Relaxed structures: AgAl with Pd on 2 of 10 Ag sites and Pb on 1 of 10 Al sites

The cell and atoms relaxed within their starting symmetry. The learned potential PET-MAD chose the sites of any additives.

The crystal (Ag8Al9PbPd2), relaxed in r2SCAN:
20
Lattice="5.1337 -0.0105 0.0023 2.5518 7.4708 -0.0262 1.7092 2.9537 8.866" pbc="T T T"
Al 3.322 2.996 1.096
Al 5.908 4.485 1.108
Al 0.799 1.588 1.204
Al 3.396 5.871 1.227
Al 6.168 7.461 1.156
Pd 7.79 7.45 3.041
Ag 2.57 1.494 3.233
Ag 5.034 3.014 3.254
Ag 2.482 4.499 3.321
Ag 5.215 6.031 3.263
Ag 6.886 8.731 5.427
Ag 1.553 2.957 5.549
Ag 4.294 4.592 5.511
Ag 4.284 7.468 5.541
Pd 6.867 5.891 5.799
Pb 3.478 2.914 7.743
Al 3.362 6.025 7.726
Al 5.951 7.322 7.705
Al 6.005 4.56 7.752
Al 8.582 8.79 7.765
